Relaxed structures from a DFT study of these cases:
- an O vacancy with added H near the interface of amorphous HfO2 on amorphous In2O3
- an O vacancy near the interface of amorphous HfO2 on amorphous In2O3

They can include metastable forms and reference structures, such as a clean host or a free molecule. Learned potentials proposed many of the starting structures, and made any amorphous part.

A periodic cell (HHf40In52O157, charge +3), relaxed in r2SCAN:
250
Lattice="11 0 0 0 11 0 0 0 26.2338" pbc="T T T"
O 7.784 3.658 0
O 10.843 9.483 0.017
O 9.505 7.129 0.275
Hf 7.691 8.114 0.259
O 5.772 9.409 0.31
O 10.989 4.559 0.432
Hf 5.677 5.411 0.37
O 3.952 6.361 0.484
O 1.017 0.827 0.583
In 1.828 5.657 0.562
In 9.784 0.228 0.661
O 7.693 0.885 0.751
O 2.715 3.665 0.993
O 2.733 9.704 1.1
In 5.708 0.296 1.438
In 0.75 2.89 1.421
In 4.149 8.227 1.353
O 3.771 1.26 1.613
O 6.61 7.027 1.617
O 8.65 9.351 1.663
O 9.884 1.981 1.915
In 10.77 8.308 1.895
O 1.619 7.26 2.032
In 7.907 2.846 2.085
O 5.601 4.54 2.144
In 2.113 0.153 2.477
O 6.099 1.968 2.676
In 4.198 3.031 2.735
O 1.025 4.763 2.899
O 0.214 10.156 3.064
O 8.234 4.663 3.153
O 1.362 1.955 3.296
O 4.312 7.464 3.344
O 5.65 10.159 3.292
In 7.53 9.198 3.366
In 6.451 5.949 3.476
In 10.158 5.331 3.609
O 10.079 7.449 3.728
In 2.391 6.41 3.77
In 10.294 1.433 3.95
O 8.26 1.96 4.114
O 3.518 4.496 4.182
O 7.192 7.574 4.498
O 2.701 10.544 4.509
In 6.354 0.927 4.609
O 4.352 1.98 4.677
In 1.598 3.592 4.664
O 10.449 3.429 4.812
In 4.271 9.03 4.811
In 0.816 9.552 5.022
O 7.933 10.418 4.976
O 2.281 8.021 5.241
In 8.252 3.633 5.417
O 6.39 5.02 5.42
O 1.311 5.582 5.557
O 10.77 0.451 5.704
O 9.23 5.501 5.666
In 8.98 7.526 5.652
In 4.804 3.692 5.837
In 3.229 0.839 6.155
O 6.71 2.411 6.229
O 5.127 10.679 6.185
O 1.878 2.542 6.449
O 10.408 8.871 6.48
O 4.64 7.899 6.607
In 9.05 10.545 6.675
In 10.786 4.897 6.939
In 2.648 6.717 6.963
In 6.027 6.332 7.133
O 7.588 7.885 7.191
O 4.189 5.18 7.262
In 0.375 1.577 7.54
O 4.248 2.306 7.492
O 9.731 3.087 7.491
O 1.926 10.866 7.655
In 5.755 9.327 7.84
In 6.055 1.363 7.889
O 1.567 4.983 8.122
O 7.45 10.756 8.076
O 10.086 6.4 8.264
O 10.18 0.089 8.413
In 2.993 3.599 8.518
O 7.313 5.142 8.575
O 1.752 7.687 8.574
In 0.456 9.293 8.57
In 8.298 7.138 9.049
O 5.915 7.649 9.104
O 4.764 10.942 9.05
In 8.792 3.534 9.335
O 1.575 2.133 9.381
In 2.729 0.312 9.64
O 6.702 2.348 9.63
In 0.702 6.086 9.636
O 9.605 8.841 9.654
In 8.667 10.809 9.961
In 6.084 4.442 10.132
O 4.103 4.096 10.18
O 10.464 4.439 10.162
O 1.402 9.954 10.5
O 9.422 1.791 10.633
In 5.641 0.83 10.883
O 6.778 10.048 10.872
In 0.454 2.858 11.06
In 5.786 8.005 11.134
O 7.929 7.27 11.157
O 7.873 4.256 11.268
O 3.663 0.986 11.447
O 0.519 7.148 11.412
O 1.746 4.685 11.498
O 3.705 7.456 11.643
O 5.748 5.836 11.736
In 9.723 8.256 11.705
In 3.693 5.294 11.918
In 2.036 8.604 11.954
O 9.094 10.271 12.077
In 8.361 2.59 12.361
O 6.754 1.262 12.573
O 1.042 1.579 12.73
In 0.225 5.462 12.76
In 7.645 5.798 12.757
O 10.299 3.64 12.887
In 3.122 2.06 13.149
O 5.945 8.752 13.143
In 10.611 0.035 13.199
O 4.524 3.537 13.179
In 7.286 10.327 13.206
O 9.479 6.763 13.307
O 0.225 9.027 13.263
O 3.128 9.026 13.8
O 9.308 1.604 13.992
O 7.322 3.817 14.139
O 3.921 5.904 14.126
O 1.722 3.833 14.216
Hf 4.669 7.83 14.402
O 6.49 6.333 14.517
Hf 0.192 2.659 14.604
O 0.737 6.308 14.604
O 3.719 0.713 14.765
Hf 5.38 4.423 14.768
Hf 10.318 7.838 14.93
O 8.754 9.276 14.886
In 2.09 10.266 15.026
O 0.478 0.543 15.077
O 7.055 0.482 15.158
Hf 8.086 2.427 15.516
Hf 2.37 5.486 15.471
O 9.782 3.742 15.666
O 0.927 8.648 15.795
O 3.624 3.883 15.972
O 5.716 8.448 15.955
Hf 5.232 0.901 16.07
O 5.975 2.738 16.138
O 9.101 6.59 16.159
O 3.191 7.309 16.206
Hf 7.017 7.027 16.481
O 9.23 1.11 16.605
O 0.989 2.429 16.581
Hf 8.256 10.319 16.591
O 5.671 5.441 16.687
H 3.019 0.501 17.219
Hf 9.373 4.869 17.284
O 1.697 5.089 17.334
O 10.23 9.868 17.277
O 1.96 10.457 17.262
Hf 0.126 0.746 17.418
O 8.014 3.387 17.42
Hf 2.029 8.307 17.445
O 6.23 10.8 17.436
O 3.741 1.134 17.546
Hf 2.568 3.211 17.624
O 7.882 8.53 17.644
Hf 6.236 4.122 18.021
O 0.382 7.371 18.127
O 7.604 5.761 18.244
O 4.442 3.356 18.544
O 10.57 4.443 18.774
O 1.545 1.544 18.931
Hf 9.879 8.681 18.928
O 8.381 10.494 18.871
O 10.12 1.536 19.077
Hf 6.527 9.712 19.101
O 5.79 7.86 19.231
O 2.873 9.11 19.204
Hf 1.107 5.802 19.419
O 2.985 6.484 19.365
Hf 2.922 0.14 19.562
O 2.126 3.885 19.602
O 8.874 7.351 19.964
O 4.902 10.583 19.994
Hf 0.23 2.905 20.146
O 6.07 4.528 20.079
Hf 7.056 6.46 20.279
O 10.528 9.964 20.279
Hf 3.95 7.768 20.427
Hf 8.906 0.651 20.475
Hf 4.12 3.601 20.537
O 7.166 1.811 20.616
O 0.367 7.435 20.608
O 3.687 1.649 20.808
O 7.161 10.219 21.075
O 0.257 4.89 21.169
O 8.413 5.142 21.223
O 1.908 10.753 21.278
O 9.565 2.512 21.359
O 5.386 6.813 21.457
Hf 5.656 0.731 21.639
Hf 0.815 9.072 21.762
Hf 7.433 3.516 21.851
O 3.194 4.706 21.913
Hf 9.828 6.534 21.877
O 1.089 2.454 21.98
O 2.722 8.075 21.984
O 7.753 7.553 22.086
O 5.364 2.839 22.163
O 9.292 0.135 22.406
O 9.969 8.527 22.643
O 4.217 10.926 22.774
Hf 2.449 1.074 22.894
Hf 8.027 9.559 22.919
Hf 1.302 4.439 23.007
O 6.393 4.866 23.085
O 0.68 6.481 23.122
Hf 10.194 1.797 23.332
Hf 6.353 6.872 23.411
O 6.749 0.369 23.501
O 8.173 2.829 23.544
Hf 4.399 4.416 23.611
O 6.118 8.896 23.644
O 2.976 2.839 23.808
O 1.116 9.05 23.83
O 0.778 0.618 23.876
O 9.284 6.252 23.917
O 4.456 6.468 23.887
O 10.749 3.667 24.002
Hf 2.554 7.315 23.989
O 2.475 5.218 24.484
Hf 4.974 10.295 24.594
Hf 10.438 7.877 24.713
O 8.55 9.001 24.816
O 3.111 0.462 24.898
O 3.467 8.918 24.928
O 9.314 1.155 25.051
Hf 7.387 1.815 25.145
In 9.405 4.759 25.378
O 6.861 6.565 25.37
O 5.03 3.857 25.458
O 5.471 1.097 25.618
O 1.233 7.313 25.596
Hf 1.723 10.139 25.572
In 3.571 2.257 25.902

A periodic cell (HHf40In52O157, charge +3), relaxed in r2SCAN:
250
Lattice="11 0 0 0 11 0 0 0 26.2338" pbc="T T T"
O 7.77 3.723 0.022
O 10.839 9.491 0.019
O 9.52 7.132 0.263
Hf 7.697 8.116 0.261
O 5.77 9.395 0.326
O 0.026 4.566 0.419
Hf 5.761 5.379 0.374
In 1.877 5.653 0.491
O 4.021 6.328 0.456
O 1.004 0.825 0.607
In 9.78 0.245 0.666
O 7.686 0.921 0.756
O 2.73 3.669 0.995
O 2.734 9.703 1.101
In 4.108 8.192 1.337
In 0.76 2.905 1.441
In 5.709 0.286 1.455
O 3.772 1.258 1.621
O 6.686 6.969 1.604
O 8.648 9.367 1.653
O 9.885 1.998 1.929
In 10.796 8.29 1.885
O 1.672 7.237 1.99
In 7.901 2.846 2.111
O 5.615 4.519 2.153
In 2.113 0.152 2.486
O 6.099 1.953 2.697
In 4.204 3.023 2.75
O 1.02 4.75 2.916
O 0.231 10.126 3.058
O 8.234 4.655 3.178
O 1.363 1.951 3.309
O 4.338 7.441 3.33
O 5.658 10.151 3.305
In 7.546 9.201 3.367
In 6.442 5.945 3.487
In 10.158 5.321 3.628
O 10.101 7.441 3.718
In 2.397 6.386 3.756
In 10.294 1.44 3.964
O 8.259 1.954 4.133
O 3.521 4.49 4.189
O 7.206 7.572 4.488
O 2.707 10.533 4.512
In 6.353 0.916 4.629
O 4.348 1.974 4.69
In 1.601 3.586 4.683
O 10.45 3.423 4.835
In 4.279 9.015 4.803
In 0.822 9.537 5.021
O 7.938 10.411 4.983
O 2.289 8.002 5.216
In 8.249 3.628 5.438
O 6.388 5.017 5.431
O 1.306 5.576 5.563
O 10.772 0.436 5.702
O 9.231 5.497 5.676
In 8.981 7.521 5.653
In 4.806 3.683 5.851
In 3.229 0.825 6.164
O 6.705 2.405 6.245
O 5.128 10.669 6.189
O 1.877 2.529 6.46
O 10.412 8.859 6.479
O 4.637 7.89 6.604
In 9.05 10.534 6.682
In 10.781 4.885 6.951
In 2.643 6.707 6.958
In 6.02 6.323 7.148
O 7.589 7.873 7.192
O 4.183 5.171 7.268
In 0.37 1.563 7.544
O 4.245 2.295 7.499
O 9.717 3.072 7.493
O 1.921 10.852 7.655
In 5.75 9.317 7.845
In 6.049 1.353 7.905
O 1.563 4.968 8.125
O 7.443 10.745 8.078
O 10.087 6.391 8.275
O 10.172 0.078 8.418
In 2.988 3.585 8.524
O 7.308 5.122 8.583
O 1.743 7.671 8.57
In 0.445 9.276 8.572
In 8.294 7.122 9.053
O 5.915 7.63 9.1
O 4.753 10.932 9.052
In 8.781 3.508 9.343
O 1.569 2.118 9.382
In 2.72 0.299 9.644
In 0.704 6.064 9.645
O 6.698 2.33 9.65
O 9.592 8.832 9.659
In 8.644 10.789 9.969
In 6.081 4.43 10.145
O 4.101 4.069 10.185
O 10.458 4.411 10.151
O 1.388 9.94 10.491
O 9.409 1.761 10.647
In 5.624 0.807 10.901
O 6.752 10.027 10.867
In 0.449 2.84 11.063
In 5.773 7.991 11.133
O 7.918 7.251 11.16
O 7.869 4.247 11.282
O 0.495 7.135 11.415
O 3.647 0.96 11.462
O 1.729 4.686 11.484
O 3.686 7.418 11.554
O 5.739 5.822 11.748
In 9.706 8.243 11.711
In 3.684 5.27 11.916
In 2.036 8.571 11.917
O 9.05 10.237 12.093
In 8.338 2.574 12.364
O 6.737 1.238 12.592
O 1.031 1.556 12.718
In 0.209 5.444 12.759
In 7.626 5.792 12.773
O 10.287 3.619 12.883
In 10.575 0.033 13.173
In 3.122 2.027 13.181
O 4.521 3.512 13.175
O 5.943 8.72 13.152
O 9.469 6.754 13.309
O 0.245 9.036 13.271
In 7.256 10.316 13.259
O 3.137 8.966 13.754
O 9.271 1.585 13.993
O 3.913 5.87 14.117
O 1.72 3.794 14.198
O 7.305 3.796 14.151
Hf 4.678 7.792 14.427
O 6.47 6.316 14.542
Hf 0.171 2.637 14.596
O 0.713 6.259 14.619
O 3.696 0.679 14.791
Hf 5.37 4.386 14.775
Hf 10.297 7.804 14.943
O 8.768 9.271 14.906
In 2.021 10.203 14.897
O 0.445 0.531 15.052
O 7.02 0.452 15.222
Hf 8.045 2.395 15.521
Hf 2.364 5.434 15.454
O 9.77 3.717 15.661
O 0.916 8.596 15.798
O 3.616 3.821 15.957
O 5.713 8.439 15.972
O 9.067 6.564 16.147
Hf 5.141 0.88 16.184
O 5.957 2.711 16.166
O 3.196 7.271 16.174
Hf 6.995 7.013 16.529
O 9.225 1.102 16.608
O 0.991 2.418 16.57
Hf 8.256 10.308 16.606
O 5.658 5.413 16.7
O 1.971 10.464 17.065
H 2.764 0.108 17.207
Hf 9.375 4.851 17.275
O 1.738 5.06 17.337
O 10.275 9.875 17.312
Hf 0.091 0.764 17.409
O 8.018 3.364 17.419
Hf 2.025 8.226 17.436
O 6.228 10.759 17.509
Hf 2.586 3.162 17.626
O 7.919 8.522 17.638
O 3.769 1.031 17.668
Hf 6.25 4.109 18.025
O 0.338 7.304 18.072
O 7.621 5.732 18.259
O 4.452 3.37 18.544
O 10.593 4.446 18.76
O 1.536 1.53 18.935
O 8.408 10.485 18.878
Hf 9.926 8.67 18.955
O 10.108 1.571 19.072
O 5.812 7.778 19.086
O 2.679 9.229 19.145
Hf 6.583 9.636 19.108
O 2.92 6.728 19.225
Hf 1.144 5.811 19.392
Hf 2.966 0.198 19.568
O 2.16 3.891 19.6
O 8.782 7.448 19.972
Hf 0.23 2.927 20.145
O 6.063 4.531 20.1
O 4.834 10.215 20.144
Hf 7.026 6.468 20.298
Hf 3.978 7.999 20.342
O 10.534 10.007 20.293
Hf 8.921 0.654 20.476
Hf 4.167 3.589 20.54
O 0.303 7.48 20.541
O 7.16 1.808 20.629
O 3.859 1.603 20.742
O 7.195 10.229 21.079
O 0.275 4.912 21.151
O 8.434 5.155 21.192
O 1.912 10.819 21.311
O 9.574 2.526 21.367
O 5.363 6.988 21.409
Hf 5.693 0.684 21.678
Hf 0.827 9.113 21.731
Hf 7.437 3.533 21.843
O 3.215 4.702 21.895
Hf 9.824 6.558 21.864
O 2.723 8.129 21.912
O 1.124 2.478 21.97
O 7.765 7.541 22.13
O 5.382 2.845 22.204
O 9.301 0.159 22.421
O 9.978 8.548 22.635
O 4.214 10.977 22.819
Hf 2.425 1.084 22.94
Hf 8.058 9.568 22.927
Hf 1.315 4.456 22.982
O 6.375 4.943 22.995
O 0.726 6.524 23.052
Hf 10.18 1.829 23.35
Hf 6.296 6.935 23.4
O 6.761 0.413 23.505
O 8.164 2.886 23.56
Hf 4.409 4.425 23.597
O 6.126 8.956 23.637
O 2.986 2.856 23.816
O 4.415 6.489 23.826
O 1.124 9.098 23.804
O 0.759 0.666 23.925
O 9.359 6.264 23.916
Hf 2.543 7.346 23.93
O 10.761 3.699 23.986
O 2.47 5.24 24.473
Hf 4.963 10.308 24.621
Hf 10.447 7.907 24.701
O 8.564 9.021 24.821
O 3.097 0.476 24.936
O 3.466 8.928 24.916
O 9.295 1.204 25.067
Hf 7.368 1.863 25.157
O 6.857 6.594 25.332
O 5.081 3.849 25.426
In 9.428 4.79 25.393
O 5.471 1.1 25.636
O 1.248 7.343 25.564
Hf 1.717 10.143 25.588
In 3.59 2.274 25.909

A periodic cell (HHf40In52O157, net moment 1 μB), relaxed in r2SCAN:
250
Lattice="11 0 0 0 11 0 0 0 26.2338" pbc="T T T"
O 10.866 9.486 0.004
O 9.505 7.13 0.249
Hf 7.698 8.139 0.226
O 5.822 9.462 0.237
Hf 5.574 5.482 0.341
O 10.996 4.573 0.414
O 3.886 6.455 0.511
In 9.826 0.236 0.626
O 1.059 0.826 0.557
In 1.801 5.707 0.609
O 7.726 0.861 0.726
O 2.719 3.683 0.978
O 2.79 9.681 1.098
In 5.729 0.336 1.39
In 0.766 2.909 1.423
In 4.307 8.289 1.432
O 3.779 1.272 1.584
O 6.49 7.169 1.629
O 8.665 9.326 1.662
O 9.902 1.982 1.881
In 10.726 8.33 1.913
In 7.933 2.878 2.053
O 5.575 4.599 2.107
O 1.527 7.267 2.09
In 2.13 0.144 2.457
O 6.107 2.012 2.625
In 4.191 3.055 2.707
O 1.034 4.762 2.896
O 8.269 4.757 2.972
O 0.199 10.188 3.067
O 5.634 10.144 3.204
O 1.378 1.949 3.282
O 4.264 7.475 3.394
In 7.505 9.177 3.351
In 6.505 5.928 3.457
In 10.159 5.324 3.616
O 10.044 7.449 3.745
In 2.365 6.427 3.806
In 10.287 1.403 3.911
O 8.254 2.007 4.081
O 3.509 4.488 4.185
O 7.171 7.565 4.508
O 2.692 10.536 4.489
In 6.355 0.938 4.561
O 4.365 1.968 4.644
O 10.439 3.403 4.739
In 1.581 3.589 4.673
In 4.247 9.017 4.855
O 7.931 10.443 4.928
In 0.807 9.569 5.043
O 2.255 8.026 5.298
O 6.437 4.975 5.404
In 8.327 3.554 5.543
O 1.291 5.566 5.585
O 10.738 0.457 5.698
O 9.251 5.472 5.682
In 8.975 7.504 5.658
In 4.818 3.68 5.817
In 3.226 0.833 6.133
O 5.122 10.644 6.149
O 6.711 2.361 6.224
O 1.862 2.534 6.454
O 10.388 8.869 6.484
O 4.638 7.862 6.636
In 9.023 10.531 6.667
In 10.784 4.934 7.037
In 2.651 6.707 7.013
In 6.045 6.292 7.134
O 7.595 7.858 7.2
O 4.202 5.148 7.255
O 9.67 3.078 7.42
In 0.362 1.553 7.544
O 4.242 2.281 7.466
O 1.911 10.845 7.614
In 6.038 1.316 7.869
In 5.765 9.283 7.852
O 7.445 10.725 8.08
O 1.595 5.007 8.163
O 10.126 6.479 8.309
O 10.169 0.062 8.415
In 2.984 3.565 8.512
O 7.313 5.114 8.585
O 1.76 7.679 8.63
In 0.402 9.229 8.599
O 4.758 10.887 9.011
In 8.296 7.129 9.092
O 5.946 7.601 9.117
In 8.724 3.454 9.322
O 1.558 2.11 9.385
In 2.703 0.259 9.594
O 6.67 2.339 9.6
In 0.723 6.065 9.738
O 9.591 8.82 9.73
O 10.463 4.354 9.962
In 8.684 10.777 9.999
O 4.068 4.08 10.19
In 6.059 4.438 10.155
O 1.367 9.949 10.518
O 9.392 1.778 10.634
In 5.665 0.768 10.841
O 6.786 9.991 10.866
In 0.407 2.893 11.065
In 5.749 7.965 11.148
O 7.92 7.245 11.196
O 7.853 4.233 11.285
O 3.679 0.923 11.36
O 1.657 4.733 11.519
O 0.479 7.148 11.5
O 3.637 7.419 11.475
O 5.727 5.821 11.748
In 9.68 8.24 11.832
In 3.646 5.311 11.913
In 2.021 8.593 11.966
O 9.116 10.293 12.11
In 8.348 2.571 12.394
O 6.758 1.223 12.529
O 1.045 1.631 12.751
In 7.652 5.786 12.782
O 10.255 3.659 12.857
In 3.147 2.028 13.002
In 0.21 5.505 12.967
O 4.444 3.574 13.138
O 5.901 8.716 13.139
In 7.263 10.295 13.229
In 10.65 0.025 13.27
O 9.454 6.766 13.426
O 0.183 9.017 13.372
O 3.146 8.993 13.729
O 9.327 1.58 14.022
O 3.888 5.912 14.117
O 7.25 3.714 14.168
O 1.531 4.036 14.268
O 6.46 6.264 14.511
Hf 4.659 7.813 14.463
O 3.767 0.875 14.624
Hf 0.17 2.667 14.619
Hf 5.319 4.373 14.78
O 0.715 6.48 14.772
O 8.622 9.26 14.775
O 0.611 0.526 15.13
Hf 10.403 8.06 15.146
In 2.356 10.326 15.098
O 6.954 0.489 15.159
Hf 2.352 5.545 15.54
Hf 8.005 2.338 15.555
O 9.725 3.712 15.646
O 3.563 3.878 15.95
O 5.84 8.43 15.925
O 1.143 8.799 15.859
Hf 5.02 0.869 16.208
O 5.911 2.702 16.219
O 9.139 6.604 16.237
O 3.284 7.278 16.233
H 3.621 9.909 16.428
Hf 7.057 6.965 16.454
Hf 8.102 10.238 16.51
O 9.168 0.98 16.595
O 0.9 2.447 16.607
O 5.676 5.412 16.682
O 10.049 9.563 16.953
Hf 9.377 4.832 17.266
Hf 0.096 0.747 17.417
O 8.018 3.336 17.432
O 1.669 5.092 17.372
O 6.187 10.76 17.432
Hf 2.192 8.39 17.52
O 3.647 1.221 17.602
Hf 2.541 3.172 17.657
O 7.79 8.478 17.692
Hf 6.232 4.085 18.012
O 1.491 10.365 17.965
O 7.602 5.717 18.236
O 0.489 7.46 18.151
O 4.397 3.481 18.556
O 10.551 4.469 18.789
Hf 9.848 8.689 18.816
O 8.406 10.466 18.808
O 1.499 1.706 18.949
O 10.091 1.544 19.056
Hf 6.514 9.727 19.107
O 3.249 9.113 19.175
Hf 2.918 0.184 19.369
Hf 1.115 5.837 19.406
O 3.004 6.495 19.365
O 5.828 7.878 19.361
O 2.121 3.951 19.637
O 9.002 7.258 19.901
O 4.97 10.814 19.894
Hf 0.22 2.937 20.132
O 6.123 4.498 20.084
Hf 7.117 6.438 20.237
O 10.435 9.918 20.267
Hf 8.916 0.623 20.444
Hf 4.09 3.644 20.537
Hf 3.991 7.699 20.49
O 7.188 1.82 20.595
O 0.474 7.435 20.678
O 3.624 1.715 20.811
O 7.165 10.239 21.053
O 0.255 4.918 21.186
O 1.907 10.752 21.188
O 9.565 2.503 21.338
O 8.427 5.149 21.266
O 5.439 6.687 21.486
Hf 5.632 0.784 21.571
Hf 0.818 9.118 21.747
Hf 7.445 3.509 21.831
O 3.197 4.761 21.936
Hf 9.869 6.55 21.86
O 1.075 2.482 21.979
O 7.779 7.589 22.01
O 2.755 8.075 22.021
O 5.366 2.856 22.148
O 9.298 0.138 22.386
O 9.986 8.539 22.651
O 4.237 10.918 22.717
Hf 2.462 1.069 22.808
Hf 8.027 9.567 22.89
Hf 1.305 4.448 23.017
O 6.437 4.811 23.16
O 0.637 6.461 23.205
Hf 10.217 1.798 23.291
Hf 6.452 6.824 23.391
O 6.764 0.332 23.5
O 8.189 2.779 23.506
Hf 4.419 4.418 23.609
O 6.136 8.852 23.617
O 0.796 0.597 23.794
O 2.983 2.835 23.784
O 1.141 9.037 23.823
O 9.206 6.28 23.893
O 4.535 6.458 23.946
O 10.742 3.67 24.002
Hf 2.599 7.315 24.004
O 2.499 5.229 24.48
Hf 5.011 10.306 24.541
Hf 10.459 7.875 24.697
O 8.556 9.012 24.802
O 3.125 0.447 24.851
O 3.507 8.924 24.895
O 9.357 1.135 25.019
Hf 7.427 1.788 25.116
In 9.402 4.78 25.362
O 6.875 6.557 25.406
O 4.986 3.892 25.485
O 5.48 1.131 25.577
O 1.267 7.354 25.607
Hf 1.777 10.101 25.565
In 3.548 2.25 25.872
O 7.834 3.603 26.182

A periodic cell (HHf40In52O157, charge +3), relaxed in r2SCAN:
250
Lattice="11 0 0 0 11 0 0 0 26.2338" pbc="T T T"
O 7.764 3.727 0.014
O 10.825 9.491 0.002
O 9.514 7.128 0.245
Hf 7.696 8.115 0.242
O 5.773 9.4 0.313
O 0.028 4.566 0.41
Hf 5.75 5.371 0.361
In 1.871 5.659 0.48
O 4.011 6.325 0.453
O 1.003 0.813 0.609
In 9.778 0.253 0.65
O 7.677 0.93 0.752
O 2.728 3.668 0.994
O 2.732 9.681 1.108
In 4.143 8.194 1.323
In 5.706 0.287 1.449
In 0.757 2.905 1.441
O 3.766 1.251 1.619
O 6.668 6.98 1.59
O 8.645 9.367 1.637
O 9.882 2 1.923
In 10.785 8.29 1.873
O 1.641 7.219 1.989
In 7.894 2.845 2.1
O 5.611 4.521 2.145
In 2.107 0.144 2.482
O 6.092 1.955 2.694
In 4.199 3.022 2.745
O 1.006 4.735 2.915
O 0.227 10.119 3.056
O 8.221 4.654 3.18
O 1.356 1.945 3.31
O 4.339 7.435 3.321
O 5.661 10.149 3.298
In 7.555 9.207 3.358
In 6.417 5.962 3.477
In 10.151 5.326 3.621
In 2.393 6.383 3.744
O 10.076 7.443 3.705
In 10.289 1.442 3.964
O 8.255 1.952 4.121
O 3.515 4.49 4.181
O 7.193 7.582 4.481
O 2.709 10.533 4.512
In 6.353 0.917 4.626
O 4.347 1.977 4.688
In 1.595 3.582 4.679
O 10.439 3.425 4.845
In 4.283 9.014 4.795
In 0.823 9.537 5.017
O 7.946 10.412 4.979
O 2.292 8 5.203
In 8.227 3.649 5.399
O 6.375 5.029 5.422
O 1.304 5.577 5.552
In 8.972 7.53 5.644
O 10.78 0.441 5.704
O 9.223 5.506 5.669
In 4.8 3.686 5.847
In 3.235 0.828 6.164
O 6.708 2.416 6.236
O 5.135 10.674 6.183
O 1.885 2.532 6.457
O 10.412 8.858 6.473
O 4.639 7.897 6.601
In 9.06 10.539 6.681
In 10.78 4.885 6.933
In 2.644 6.708 6.944
In 6.019 6.329 7.15
O 7.586 7.881 7.189
O 4.182 5.178 7.262
O 4.252 2.301 7.503
O 9.753 3.082 7.529
In 0.382 1.574 7.552
O 1.935 10.863 7.664
In 5.758 9.329 7.838
In 6.064 1.37 7.907
O 1.561 4.968 8.12
O 7.458 10.758 8.077
O 10.074 6.37 8.276
O 10.19 0.082 8.417
In 2.995 3.596 8.528
O 7.311 5.138 8.587
O 1.746 7.677 8.551
In 0.469 9.294 8.577
In 8.297 7.14 9.051
O 5.916 7.652 9.105
O 4.775 10.941 9.059
O 1.582 2.127 9.393
In 8.817 3.557 9.36
In 0.705 6.083 9.628
In 2.742 0.31 9.652
O 6.702 2.339 9.656
O 9.61 8.837 9.651
In 8.675 10.811 9.968
In 6.093 4.43 10.15
O 4.11 4.104 10.18
O 10.477 4.453 10.224
O 1.419 9.942 10.497
O 9.432 1.794 10.635
In 5.648 0.827 10.906
O 6.788 10.048 10.881
In 0.469 2.839 11.08
In 5.79 8.005 11.139
O 7.93 7.27 11.159
O 7.881 4.251 11.286
O 0.528 7.144 11.403
O 3.67 0.99 11.462
O 1.762 4.665 11.516
O 3.711 7.453 11.635
O 5.755 5.834 11.744
In 9.729 8.251 11.703
In 3.7 5.291 11.924
In 2.042 8.598 11.962
O 9.109 10.267 12.082
In 8.377 2.58 12.372
O 6.769 1.252 12.599
In 0.212 5.45 12.733
O 1.045 1.551 12.751
In 7.642 5.8 12.771
O 10.311 3.619 12.903
In 10.612 0.005 13.248
In 3.126 2.057 13.175
O 4.542 3.528 13.184
O 5.956 8.748 13.152
In 7.302 10.317 13.219
O 9.479 6.753 13.297
O 0.233 9.001 13.269
O 3.136 9.024 13.798
O 9.317 1.588 14.009
O 3.929 5.901 14.122
O 1.746 3.804 14.22
O 7.336 3.816 14.15
Hf 4.674 7.828 14.416
O 6.481 6.332 14.537
Hf 0.209 2.645 14.614
O 0.734 6.284 14.588
O 3.737 0.705 14.79
Hf 5.388 4.418 14.774
Hf 10.319 7.812 14.933
O 8.802 9.305 14.889
O 0.5 0.522 15.11
In 2.111 10.232 15.063
O 7.067 0.47 15.198
Hf 8.1 2.43 15.524
Hf 2.377 5.49 15.457
O 9.802 3.739 15.669
O 0.913 8.621 15.818
O 3.637 3.885 15.964
O 5.721 8.459 15.962
Hf 5.243 0.893 16.095
O 9.066 6.581 16.137
O 5.991 2.731 16.152
O 3.183 7.319 16.195
Hf 6.995 7.021 16.52
O 9.255 1.112 16.614
O 1.012 2.422 16.589
Hf 8.285 10.323 16.603
O 5.677 5.421 16.703
H 3.052 0.505 17.219
Hf 9.391 4.88 17.281
O 1.71 5.084 17.321
O 10.259 9.876 17.318
O 2.033 10.423 17.272
Hf 0.135 0.747 17.427
O 8.044 3.381 17.42
Hf 1.988 8.25 17.489
O 6.205 10.785 17.493
O 3.752 1.148 17.57
Hf 2.593 3.219 17.612
O 7.906 8.536 17.625
Hf 6.268 4.115 18.026
O 0.296 7.288 18.065
O 7.634 5.737 18.261
O 4.462 3.381 18.527
O 10.594 4.445 18.769
O 1.532 1.548 18.949
O 8.376 10.491 18.87
Hf 9.907 8.665 18.954
O 10.112 1.557 19.074
O 5.803 7.745 19.065
Hf 6.555 9.614 19.071
O 2.916 6.733 19.175
Hf 1.138 5.81 19.391
O 2.376 9.142 19.396
Hf 2.851 0.109 19.545
O 2.165 3.903 19.592
O 8.748 7.464 19.968
O 4.729 10.107 20.031
Hf 0.227 2.924 20.145
O 6.062 4.516 20.101
Hf 7.01 6.464 20.298
Hf 3.962 7.989 20.337
O 10.512 9.999 20.289
Hf 8.903 0.655 20.457
Hf 4.155 3.546 20.523
O 0.275 7.443 20.535
O 3.878 1.547 20.644
O 7.142 1.798 20.612
O 7.114 10.21 21.054
O 0.276 4.902 21.155
O 8.426 5.15 21.184
O 1.875 10.854 21.326
O 9.556 2.528 21.354
O 5.349 6.987 21.409
Hf 5.653 0.681 21.653
Hf 0.852 9.087 21.68
Hf 7.424 3.524 21.82
O 3.206 4.666 21.891
Hf 9.811 6.551 21.863
O 2.734 8.084 21.936
O 1.113 2.475 21.975
O 7.755 7.533 22.128
O 5.354 2.814 22.189
O 9.254 0.162 22.405
O 9.982 8.55 22.61
O 4.182 10.957 22.793
Hf 8.035 9.558 22.904
Hf 2.387 1.073 22.962
Hf 1.298 4.45 22.984
O 6.356 4.925 22.976
O 0.708 6.518 23.065
Hf 10.149 1.827 23.341
Hf 6.288 6.919 23.397
O 6.719 0.405 23.487
O 8.136 2.872 23.543
Hf 4.394 4.409 23.587
O 6.115 8.938 23.635
O 2.97 2.844 23.829
O 4.413 6.466 23.834
O 1.135 9.103 23.772
O 0.724 0.672 23.941
O 9.343 6.269 23.909
Hf 2.545 7.34 23.93
O 10.733 3.697 23.978
O 2.457 5.234 24.474
Hf 4.957 10.309 24.599
Hf 10.447 7.913 24.671
O 8.554 9.017 24.795
O 3.084 0.455 24.935
O 3.473 8.914 24.918
O 9.266 1.201 25.056
Hf 7.345 1.871 25.15
O 6.857 6.58 25.326
O 5.078 3.834 25.419
In 9.423 4.807 25.397
O 5.456 1.094 25.629
O 1.247 7.37 25.562
Hf 1.718 10.108 25.592
In 3.575 2.263 25.91
